Relaxed structures: bilayer black P

The layers stand free in vacuum.

One layer alone (P4), relaxed in r2SCAN+rVV10:
4
Lattice="3.2931 0 0 0 4.5275 0 0 0 21.6" pbc="T T F"
P 1.647 2.662 12.425
P 0 4.129 12.425
P 0 0.398 14.524
P 1.647 1.865 14.524
